Relaxed crystal structures

RbSnBr3 (Imma), relaxed in r2SCAN+rVV10:
{"group": "Imma", "cell": {"a": 7.987, "b": 11.236, "c": 8.194}, "sites": [["Rb", "4e", 0, 0.25, 0.5163], ["Sn", "4a", 0, 0, 0], ["Br", "4e", 0, 0.25, 0.0997], ["Br", "8g", 0.25, -0.054, 0.25]]}

Rb2GeBr4 (I4/mmm), relaxed in r2SCAN+rVV10:
{"group": "I4/mmm", "cell": {"a": 5.405, "c": 17.09}, "sites": [["Rb", "4e", 0, 0, 0.3605], ["Ge", "2a", 0, 0, 0], ["Br", "4c", 0, 0.5, 0], ["Br", "4e", 0, 0, 0.1637]]}

Rb2GeBr2Cl2 (I4/mmm), relaxed in r2SCAN+rVV10:
{"group": "I4/mmm", "cell": {"a": 5.42, "c": 16.31}, "sites": [["Rb", "4e", 0, 0, 0.3571], ["Ge", "2a", 0, 0, 0], ["Br", "4c", 0, 0.5, 0], ["Cl", "4e", 0, 0, 0.1621]]}

Rb2GeI2Br2 (I4/mmm), relaxed in r2SCAN+rVV10:
{"group": "I4/mmm", "cell": {"a": 5.444, "c": 18.101}, "sites": [["Rb", "4e", 0, 0, 0.3671], ["Ge", "2a", 0, 0, 0], ["Br", "4c", 0, 0.5, 0], ["I", "4e", 0, 0, 0.1659]]}

Rb2GeBr2Cl2 (Fmm2), relaxed in r2SCAN+rVV10:
{"group": "Fmm2", "cell": {"a": 17.018, "b": 7.381, "c": 7.372}, "sites": [["Rb", "8d", 0.3637, 0, 0.012], ["Ge", "4a", 0, 0, 0.0188], ["Br", "8d", 0.1649, 0, 0.0119], ["Cl", "8c", 0, 0.2359, 0.245]]}

Rb2SnBr2Cl2 (I4/mmm), relaxed in r2SCAN+rVV10:
{"group": "I4/mmm", "cell": {"a": 5.456, "c": 17.214}, "sites": [["Rb", "4e", 0, 0, 0.3653], ["Sn", "2a", 0, 0, 0], ["Cl", "4c", 0, 0.5, 0], ["Br", "4e", 0, 0, 0.1705]]}

Rb2GeI2Br2 (Fmm2), relaxed in r2SCAN+rVV10:
{"group": "Fmm2", "cell": {"a": 18.109, "b": 7.708, "c": 7.73}, "sites": [["Rb", "8d", 0.367, 0, 0.01], ["Ge", "4a", 0, 0, 0.0199], ["I", "8d", 0.166, 0, 0.0104], ["Br", "8c", 0, 0.2462, 0.2534]]}

Rb2GeIBr3 (Cm), relaxed in r2SCAN+rVV10:
{"group": "Cm", "cell": {"a": 7.706, "b": 7.686, "c": 9.657, "beta": 113.85}, "sites": [["Rb", "2a", 0.6497, 0, 0.286], ["Rb", "2a", 0.3743, 0, -0.2582], ["Ge", "2a", 0.0086, 0, -0.0104], ["I", "2a", 0.1788, 0, 0.343], ["Br", "2a", -0.1491, 0, -0.3154], ["Br", "4b", 0.2504, 0.2469, 0.0009]]}

Rb3Ge2I2Br5 (Fmm2), relaxed in r2SCAN+rVV10:
{"group": "Fmm2", "cell": {"a": 28.822, "b": 7.744, "c": 7.785}, "sites": [["Rb", "4a", 0, 0, 0.51], ["Rb", "8d", 0.3259, 0, 0.0141], ["Ge", "8d", 0.0966, 0, 0.0258], ["I", "8d", 0.1991, 0, 0.017], ["Br", "4a", 0, 0, 0.0024], ["Br", "16e", 0.0922, 0.2437, 0.2526]]}

Rb2GeIBr3 (Cm), relaxed in r2SCAN:
{"group": "Cm", "cell": {"a": 7.857, "b": 7.778, "c": 9.817, "beta": 114.12}, "sites": [["Rb", "2a", 0.6497, 0, 0.286], ["Rb", "2a", 0.37, 0, -0.2602], ["Ge", "2a", 0.0133, 0, -0.0137], ["I", "2a", 0.1778, 0, 0.3413], ["Br", "2a", -0.1448, 0, -0.3133], ["Br", "4b", 0.2429, 0.2434, -0.0017]]}
